Relaxed structures from a DFT study of NiAl (Pm-3m); in biaxial tension in (111)

They can include metastable forms, forms that only their symmetry keeps from distorting, and reference structures, such as a clean host or a free molecule. Many lattices were held, and may come from another functional.

The crystal (NiAl), relaxed in r2SCAN with its biaxial tensile strain held at 0.8% and its other strains free:
{"group": "R-3m", "cell": {"a": 4.078, "c": 4.935}, "sites": [["Al", "3b", 0, 0, 0.5], ["Ni", "3a", 0, 0, 0]]}

The crystal (NiAl), relaxed in r2SCAN with its biaxial tensile strain held at 2% and its other strains free:
{"group": "R-3m", "cell": {"a": 4.126, "c": 4.91}, "sites": [["Al", "3b", 0, 0, 0.5], ["Ni", "3a", 0, 0, 0]]}

The crystal (NiAl), relaxed in r2SCAN with its biaxial tensile strain held at 4% and its other strains free:
{"group": "R-3m", "cell": {"a": 4.207, "c": 4.874}, "sites": [["Al", "3b", 0, 0, 0.5], ["Ni", "3a", 0, 0, 0]]}

The crystal (NiAl), relaxed in r2SCAN with its biaxial tensile strain held at 6% and its other strains free:
{"group": "R-3m", "cell": {"a": 4.288, "c": 4.845}, "sites": [["Al", "3b", 0, 0, 0.5], ["Ni", "3a", 0, 0, 0]]}

The crystal (NiAl), relaxed in r2SCAN with its biaxial tensile strain held at 8% and its other strains free:
{"group": "R-3m", "cell": {"a": 4.369, "c": 4.82}, "sites": [["Al", "3b", 0, 0, 0.5], ["Ni", "3a", 0, 0, 0]]}

The crystal (NiAl), relaxed in r2SCAN with its biaxial tensile strain held at 10% and its other strains free:
{"group": "R-3m", "cell": {"a": 4.45, "c": 4.799}, "sites": [["Al", "3b", 0, 0, 0.5], ["Ni", "3a", 0, 0, 0]]}

The crystal (NiAl), relaxed in r2SCAN with its biaxial tensile strain held at 12% and its other strains free:
{"group": "R-3m", "cell": {"a": 4.531, "c": 4.778}, "sites": [["Al", "3b", 0, 0, 0.5], ["Ni", "3a", 0, 0, 0]]}

The crystal (NiAl), relaxed in r2SCAN with its biaxial tensile strain held at 14% and its other strains free:
{"group": "R-3m", "cell": {"a": 4.612, "c": 4.761}, "sites": [["Al", "3b", 0, 0, 0.5], ["Ni", "3a", 0, 0, 0]]}

The crystal (NiAl), relaxed in r2SCAN with its biaxial tensile strain held at 16% and its other strains free:
{"group": "R-3m", "cell": {"a": 4.693, "c": 4.744}, "sites": [["Al", "3b", 0, 0, 0.5], ["Ni", "3a", 0, 0, 0]]}

The crystal (NiAl), relaxed in r2SCAN with its biaxial tensile strain held at 20% and its other strains free:
{"group": "R-3m", "cell": {"a": 4.854, "c": 4.719}, "sites": [["Al", "3b", 0, 0, 0.5], ["Ni", "3a", 0, 0, 0]]}

The crystal (NiAl), relaxed in r2SCAN with its biaxial tensile strain held at 22% and its other strains free:
{"group": "R-3m", "cell": {"a": 4.935, "c": 4.709}, "sites": [["Al", "3b", 0, 0, 0.5], ["Ni", "3a", 0, 0, 0]]}

The crystal (NiAl), relaxed in r2SCAN with its biaxial tensile strain held at 24% and its other strains free:
{"group": "R-3m", "cell": {"a": 5.016, "c": 4.696}, "sites": [["Al", "3b", 0, 0, 0.5], ["Ni", "3a", 0, 0, 0]]}

The crystal (NiAl), relaxed in r2SCAN with its biaxial tensile strain held at 18% and its other strains free:
{"group": "R-3m", "cell": {"a": 4.773, "c": 4.732}, "sites": [["Al", "3b", 0, 0, 0.5], ["Ni", "3a", 0, 0, 0]]}

The crystal (NiAl), relaxed in PBEsol with its biaxial tensile strain held at 0.8% and its other strains free:
{"group": "R-3m", "cell": {"a": 4.083, "c": 4.941}, "sites": [["Al", "3b", 0, 0, 0.5], ["Ni", "3a", 0, 0, 0]]}

The crystal (NiAl), relaxed in PBEsol with its biaxial tensile strain held at 2% and its other strains free:
{"group": "R-3m", "cell": {"a": 4.132, "c": 4.914}, "sites": [["Al", "3b", 0, 0, 0.5], ["Ni", "3a", 0, 0, 0]]}

The crystal (NiAl), relaxed in PBEsol with its biaxial tensile strain held at 4% and its other strains free:
{"group": "R-3m", "cell": {"a": 4.213, "c": 4.877}, "sites": [["Al", "3b", 0, 0, 0.5], ["Ni", "3a", 0, 0, 0]]}

The crystal (NiAl), relaxed in PBEsol with its biaxial tensile strain held at 6% and its other strains free:
{"group": "R-3m", "cell": {"a": 4.294, "c": 4.844}, "sites": [["Al", "3b", 0, 0, 0.5], ["Ni", "3a", 0, 0, 0]]}

The crystal (NiAl), relaxed in PBEsol with its biaxial tensile strain held at 8% and its other strains free:
{"group": "R-3m", "cell": {"a": 4.375, "c": 4.819}, "sites": [["Al", "3b", 0, 0, 0.5], ["Ni", "3a", 0, 0, 0]]}

The crystal (NiAl), relaxed in PBEsol with its biaxial tensile strain held at 10% and its other strains free:
{"group": "R-3m", "cell": {"a": 4.456, "c": 4.796}, "sites": [["Al", "3b", 0, 0, 0.5], ["Ni", "3a", 0, 0, 0]]}

The crystal (NiAl), relaxed in PBEsol with its biaxial tensile strain held at 12% and its other strains free:
{"group": "R-3m", "cell": {"a": 4.537, "c": 4.778}, "sites": [["Al", "3b", 0, 0, 0.5], ["Ni", "3a", 0, 0, 0]]}

The crystal (NiAl), relaxed in PBEsol with its biaxial tensile strain held at 14% and its other strains free:
{"group": "R-3m", "cell": {"a": 4.618, "c": 4.758}, "sites": [["Al", "3b", 0, 0, 0.5], ["Ni", "3a", 0, 0, 0]]}

The crystal (NiAl), relaxed in PBEsol with its biaxial tensile strain held at 16% and its other strains free:
{"group": "R-3m", "cell": {"a": 4.699, "c": 4.744}, "sites": [["Al", "3b", 0, 0, 0.5], ["Ni", "3a", 0, 0, 0]]}

The crystal (NiAl), relaxed in PBEsol with its biaxial tensile strain held at 20% and its other strains free:
{"group": "R-3m", "cell": {"a": 4.861, "c": 4.717}, "sites": [["Al", "3b", 0, 0, 0.5], ["Ni", "3a", 0, 0, 0]]}

The crystal (NiAl), relaxed in PBEsol with its biaxial tensile strain held at 22% and its other strains free:
{"group": "R-3m", "cell": {"a": 4.942, "c": 4.701}, "sites": [["Al", "3b", 0, 0, 0.5], ["Ni", "3a", 0, 0, 0]]}

The crystal (NiAl), relaxed in PBEsol with its biaxial tensile strain held at 24% and its other strains free:
{"group": "R-3m", "cell": {"a": 5.023, "c": 4.693}, "sites": [["Al", "3b", 0, 0, 0.5], ["Ni", "3a", 0, 0, 0]]}

The crystal (NiAl), relaxed in PBEsol with its biaxial tensile strain held at 18% and its other strains free:
{"group": "R-3m", "cell": {"a": 4.78, "c": 4.728}, "sites": [["Al", "3b", 0, 0, 0.5], ["Ni", "3a", 0, 0, 0]]}

The crystal (NiAl), relaxed in RPBE with its biaxial tensile strain held at 0.8% and its other strains free:
{"group": "R-3m", "cell": {"a": 4.157, "c": 5.031}, "sites": [["Al", "3b", 0, 0, 0.5], ["Ni", "3a", 0, 0, 0]]}

The crystal (NiAl), relaxed in RPBE with its biaxial tensile strain held at 2% and its other strains free:
{"group": "R-3m", "cell": {"a": 4.206, "c": 5.004}, "sites": [["Al", "3b", 0, 0, 0.5], ["Ni", "3a", 0, 0, 0]]}

The crystal (NiAl), relaxed in RPBE with its biaxial tensile strain held at 4% and its other strains free:
{"group": "R-3m", "cell": {"a": 4.288, "c": 4.966}, "sites": [["Al", "3b", 0, 0, 0.5], ["Ni", "3a", 0, 0, 0]]}

The crystal (NiAl), relaxed in RPBE with its biaxial tensile strain held at 6% and its other strains free:
{"group": "R-3m", "cell": {"a": 4.371, "c": 4.934}, "sites": [["Al", "3b", 0, 0, 0.5], ["Ni", "3a", 0, 0, 0]]}

The crystal (NiAl), relaxed in RPBE with its biaxial tensile strain held at 8% and its other strains free:
{"group": "R-3m", "cell": {"a": 4.453, "c": 4.91}, "sites": [["Al", "3b", 0, 0, 0.5], ["Ni", "3a", 0, 0, 0]]}

The crystal (NiAl), relaxed in RPBE with its biaxial tensile strain held at 10% and its other strains free:
{"group": "R-3m", "cell": {"a": 4.536, "c": 4.886}, "sites": [["Al", "3b", 0, 0, 0.5], ["Ni", "3a", 0, 0, 0]]}

The crystal (NiAl), relaxed in RPBE with its biaxial tensile strain held at 12% and its other strains free:
{"group": "R-3m", "cell": {"a": 4.618, "c": 4.867}, "sites": [["Al", "3b", 0, 0, 0.5], ["Ni", "3a", 0, 0, 0]]}

The crystal (NiAl), relaxed in RPBE with its biaxial tensile strain held at 14% and its other strains free:
{"group": "R-3m", "cell": {"a": 4.701, "c": 4.848}, "sites": [["Al", "3b", 0, 0, 0.5], ["Ni", "3a", 0, 0, 0]]}

The crystal (NiAl), relaxed in RPBE with its biaxial tensile strain held at 16% and its other strains free:
{"group": "R-3m", "cell": {"a": 4.783, "c": 4.832}, "sites": [["Al", "3b", 0, 0, 0.5], ["Ni", "3a", 0, 0, 0]]}

The crystal (NiAl), relaxed in RPBE with its biaxial tensile strain held at 20% and its other strains free:
{"group": "R-3m", "cell": {"a": 4.948, "c": 4.804}, "sites": [["Al", "3b", 0, 0, 0.5], ["Ni", "3a", 0, 0, 0]]}

The crystal (NiAl), relaxed in RPBE with its biaxial tensile strain held at 22% and its other strains free:
{"group": "R-3m", "cell": {"a": 5.031, "c": 4.792}, "sites": [["Al", "3b", 0, 0, 0.5], ["Ni", "3a", 0, 0, 0]]}

The crystal (NiAl), relaxed in RPBE with its biaxial tensile strain held at 18% and its other strains free:
{"group": "R-3m", "cell": {"a": 4.866, "c": 4.818}, "sites": [["Al", "3b", 0, 0, 0.5], ["Ni", "3a", 0, 0, 0]]}
